Relaxed structures from a DFT study of interstitial H in amorphous In-Ga-Zn oxide (In:Ga:Zn = 2:2:1)

They can include metastable forms and reference structures, such as a clean host or a free molecule. Learned potentials proposed many of the starting structures, and made any amorphous part.

A periodic cell (Ga28HIn28O98Zn14, charge -1), relaxed in HSE06:
169
Lattice="12.8972 0 0 0 12.8972 0 0 0 12.8972" pbc="T T T"
O 9.519 2.355 0.068
O 10.354 5.044 0.143
Ga 8.082 3.529 0.341
O 9.305 7.916 0.406
Zn 0.917 12.452 0.394
O 7.205 10.212 0.533
In 5.448 1.343 0.745
Ga 11.274 3.483 0.689
O 1.949 1.06 0.77
O 11.862 10.717 0.809
O 4.784 12.124 0.884
Ga 10.647 6.706 0.959
O 0.01 4.531 1.09
Ga 4.261 4.469 1.131
Ga 10.181 11.467 1.071
O 12.212 7.578 1.337
In 3.213 10.699 1.449
O 1.996 8.681 1.452
Ga 8.299 9.015 1.468
O 7.196 0.648 1.55
O 2.796 5.471 1.583
O 4.212 2.734 1.672
O 5.834 5.391 1.695
Zn 0.077 9.406 1.746
Zn 6.662 11.732 1.688
O 4.65 9.293 1.918
O 1.367 11.292 2.067
O 10.158 0.078 2.151
O 8.253 3.655 2.169
O 9.453 10.245 2.204
In 8.809 1.664 2.333
Zn 2.596 1.813 2.422
O 10.927 2.968 2.443
Ga 1.261 4.755 2.356
O 10.534 6.232 2.798
In 2.845 7.309 2.851
O 7.296 8.49 2.897
O 1.469 3.191 3.236
O 12.826 0.547 3.309
Zn 9.742 4.529 3.275
Ga 12.107 7.125 3.265
Ga 5.863 9.569 3.291
O 0.932 6.271 3.373
Ga 5.944 5.551 3.513
O 12.201 9.062 3.503
O 6.4 11.309 3.559
Ga 1.315 12.305 3.622
Ga 11.12 0.042 3.719
O 2.949 0.233 3.748
Zn 10.355 9.8 3.849
In 12.474 2.617 4.012
O 4.311 6.32 3.95
O 7.593 1.294 4.277
O 2.466 8.73 4.319
O 6.065 3.952 4.423
O 7.319 6.234 4.462
O 10.556 11.535 4.697
O 10.763 1.484 4.798
O 11.877 4.505 4.826
O 9.706 8.356 4.885
Ga 6.099 2.259 4.993
O 5.592 8.978 5.032
Zn 7.571 12.169 4.963
In 7.692 8.165 5.104
O 0.949 11.311 5.098
O 9.151 4.098 5.189
In 0.534 9.235 5.16
O 12.524 7.264 5.377
In 4.024 12.711 5.522
In 0.756 5.43 5.611
O 4.389 1.894 5.676
In 9.011 2.046 5.757
Ga 3.486 9.014 5.815
O 0.601 2.412 5.883
In 3.547 5.674 5.91
In 7.253 4.934 6.099
O 7.813 10.238 6.085
O 4.042 10.729 6.102
Zn 2.407 2.197 6.289
Ga 10.707 4.49 6.282
Ga 5.921 10.424 6.322
O 6.027 12.372 6.293
In 10.874 7.949 6.488
O 8.773 0.123 6.574
O 6.947 2.483 6.69
O 11.884 9.905 6.708
In 10.6 11.914 6.72
O 3.921 7.565 6.827
O 5.242 4.998 6.928
O 1.782 9.335 6.897
O 7.407 7.118 7.045
O 2.553 0.167 7.078
In 1.037 11.574 7.134
O 10.279 6.061 7.152
Zn 12.248 2.038 7.291
O 10.295 2.891 7.353
O 12.477 4.654 7.38
O 12.271 0.037 7.566
O 1.695 6.152 7.622
Zn 5.614 7.522 7.748
In 7.175 0.43 7.943
In 5.096 3.179 7.857
H 12.17 5.411 7.893
O 8.128 4.728 8.015
O 6.016 9.535 7.978
O 2.941 2.945 8.088
Ga 1.667 7.914 8.095
Ga 8.785 6.557 8.217
O 9.661 8.366 8.205
In 8.253 9.979 8.257
O 10.018 11.114 8.498
O 5.32 1.196 8.736
Ga 9.037 3.333 8.742
In 1.433 4.341 8.74
O 12.779 8.002 8.8
In 11.585 9.775 8.839
In 3.319 0.695 8.966
O 0.058 2.512 9.075
O 0.553 11.086 9.133
O 7.192 11.617 9.179
O 8.059 1.909 9.349
Zn 5.385 10.698 9.364
O 2.681 8.579 9.498
O 5.502 7.391 9.719
In 12.765 0.322 9.816
O 3.739 11.631 9.774
O 5.338 3.6 9.905
O 3.133 5.676 9.93
O 8.389 6.543 10.069
O 10.937 1.3 10.237
O 10.048 4.045 10.162
O 0.024 4.906 10.219
O 1.849 0.753 10.327
Ga 11.7 3.114 10.329
Ga 3.771 7.351 10.37
In 2.101 10.42 10.413
O 8.056 9.272 10.503
In 12.64 7.028 10.59
Ga 7.051 7.699 10.616
In 6.285 1.896 10.662
O 11.1 9.64 10.832
Ga 4.034 4.404 10.852
Ga 9.525 5.473 11.301
O 10.749 6.877 11.262
Zn 9.679 8.504 11.415
O 5.522 10.582 11.402
O 7.395 0.321 11.487
In 9.395 0.871 11.482
In 7.607 11.149 11.466
O 4.514 0.929 11.664
O 2.64 3.495 11.664
O 0.785 9.257 11.674
O 12.823 12.159 11.662
Ga 4.339 11.971 11.833
Zn 2.52 1.586 11.948
Ga 12.231 10.465 11.934
O 1.186 6.58 11.979
O 3.682 8.172 12.036
O 12.268 2.968 12.077
In 0.911 4.504 12.141
O 7.902 5.083 12.264
O 2.726 11.169 12.323
O 9.542 11.794 12.289
O 4.762 5.154 12.356
O 6.546 7.603 12.389
O 6.515 2.804 12.583
Ga 1.931 8.084 12.631
Ga 6.377 5.881 12.883
Zn 5.386 9.121 12.857

A periodic cell (Ga28In28O98Zn14), relaxed in r2SCAN:
168
Lattice="12.8972 0 0 0 12.8972 0 0 0 12.8972" pbc="T T T"
Ga 6.351 5.925 0.003
O 9.472 2.397 0.081
O 10.364 5.064 0.144
Zn 0.977 12.469 0.328
Ga 8.039 3.588 0.384
O 9.352 7.95 0.379
O 7.146 10.225 0.564
Ga 11.233 3.474 0.684
O 1.92 1.117 0.789
In 5.422 1.377 0.778
O 11.816 10.696 0.767
Ga 10.682 6.724 0.948
O 4.772 12.115 0.916
Ga 4.146 4.491 0.953
Ga 10.159 11.492 1.047
O 12.88 4.526 1.13
O 12.282 7.558 1.35
O 1.962 8.697 1.443
Ga 8.28 9.008 1.44
In 3.199 10.673 1.445
O 2.745 5.562 1.534
O 7.164 0.686 1.608
O 4.172 2.807 1.66
O 5.699 5.43 1.679
Zn 0.075 9.459 1.714
Zn 6.672 11.761 1.718
O 4.591 9.198 1.969
O 1.352 11.315 2.045
O 10.149 0.097 2.138
O 8.234 3.727 2.215
O 9.398 10.279 2.18
In 8.816 1.713 2.333
Zn 2.588 1.878 2.424
O 10.889 2.944 2.442
Ga 1.258 4.793 2.364
O 10.524 6.277 2.79
In 2.906 7.347 2.805
O 7.284 8.497 2.897
O 12.812 0.572 3.255
O 1.508 3.263 3.301
Ga 12.08 7.195 3.261
Ga 5.852 9.581 3.285
Zn 9.81 4.553 3.355
Ga 5.903 5.434 3.488
O 0.955 6.227 3.523
O 12.179 9.146 3.455
O 6.361 11.325 3.59
Ga 1.324 12.362 3.579
Ga 11.113 0.044 3.706
O 2.949 0.318 3.748
Zn 10.308 9.824 3.807
In 12.47 2.618 3.969
O 4.19 6.152 4.021
O 7.639 1.272 4.295
O 2.489 8.704 4.319
O 6.069 3.909 4.469
O 7.163 6.256 4.496
O 11.684 4.477 4.739
O 10.488 11.548 4.673
O 9.677 8.367 4.831
O 10.825 1.456 4.869
Ga 6.15 2.214 5.023
O 5.521 8.996 5.043
Zn 7.643 12.154 4.969
In 7.668 8.175 5.096
In 0.518 9.3 5.113
O 0.978 11.362 5.061
O 9.124 4.096 5.242
O 12.414 7.364 5.293
In 4.065 12.753 5.492
In 0.43 5.512 5.569
O 4.414 1.938 5.732
In 9.046 2.041 5.781
O 0.618 2.411 5.824
Ga 3.523 9.125 5.771
In 3.837 5.948 6.042
In 7.308 4.935 6.122
O 7.822 10.246 6.068
Zn 2.395 2.115 6.243
O 4.064 10.809 6.158
Ga 5.949 10.484 6.331
O 6.071 12.425 6.281
Ga 10.731 4.485 6.405
In 10.803 7.985 6.477
O 8.795 0.118 6.611
O 6.966 2.462 6.74
O 11.889 9.925 6.663
In 10.627 11.92 6.707
O 1.802 9.378 6.821
O 5.32 5.006 7.016
O 1.941 6.075 6.991
O 3.946 7.785 7
O 2.577 0.198 7.07
O 10.166 6.096 7.073
O 7.403 7.167 7.075
In 1.078 11.595 7.112
Zn 12.214 2.027 7.197
O 12.505 4.647 7.264
O 10.269 2.881 7.415
O 12.304 0.046 7.538
In 5.061 3.128 7.821
Zn 5.707 7.678 7.87
Ga 1.86 7.878 7.928
In 7.19 0.464 7.97
O 2.886 3 7.985
O 6.063 9.635 8.01
O 8.096 4.748 8.088
Ga 8.776 6.575 8.257
O 9.694 8.381 8.254
In 8.303 10.03 8.312
In 1.216 4.202 8.529
O 10.093 11.121 8.511
O 0.053 7.891 8.62
O 5.304 1.182 8.762
Ga 9.007 3.345 8.795
In 11.685 9.744 8.789
In 3.295 0.701 8.994
O 12.866 2.454 9.018
O 0.588 11.082 9.109
O 7.229 11.672 9.241
O 8.053 1.916 9.45
O 2.705 8.567 9.434
Zn 5.397 10.778 9.389
In 12.739 0.318 9.793
O 3.089 5.754 9.789
O 5.521 7.444 9.793
O 3.72 11.652 9.784
O 5.245 3.602 9.878
O 8.4 6.586 10.114
O 10.034 4.056 10.196
O 0.06 4.828 10.18
O 1.819 0.888 10.344
O 10.901 1.296 10.25
Ga 11.665 3.09 10.326
In 12.669 6.947 10.426
Ga 3.766 7.379 10.389
In 2.12 10.384 10.411
O 8.078 9.311 10.53
In 6.221 1.941 10.702
Ga 7.076 7.746 10.693
Ga 3.964 4.493 10.773
O 11.146 9.615 10.762
O 10.807 6.871 11.227
Ga 9.532 5.498 11.323
Zn 9.727 8.501 11.373
O 5.489 10.598 11.413
In 9.306 0.922 11.456
In 7.582 11.18 11.507
O 7.291 0.361 11.593
O 12.839 12.16 11.634
O 4.464 0.963 11.699
O 0.785 9.265 11.655
O 2.736 3.607 11.877
O 1.174 6.569 11.912
Ga 12.226 10.471 11.9
Ga 4.322 12.001 11.867
Zn 2.517 1.662 11.978
O 3.635 8.233 12.036
O 12.253 2.968 12.079
In 0.88 4.505 12.154
O 7.892 5.14 12.297
O 4.732 5.309 12.254
O 2.689 11.217 12.331
O 9.519 11.825 12.263
O 6.573 7.666 12.47
O 6.449 2.893 12.623
Ga 1.868 8.066 12.627
Zn 5.349 9.143 12.865
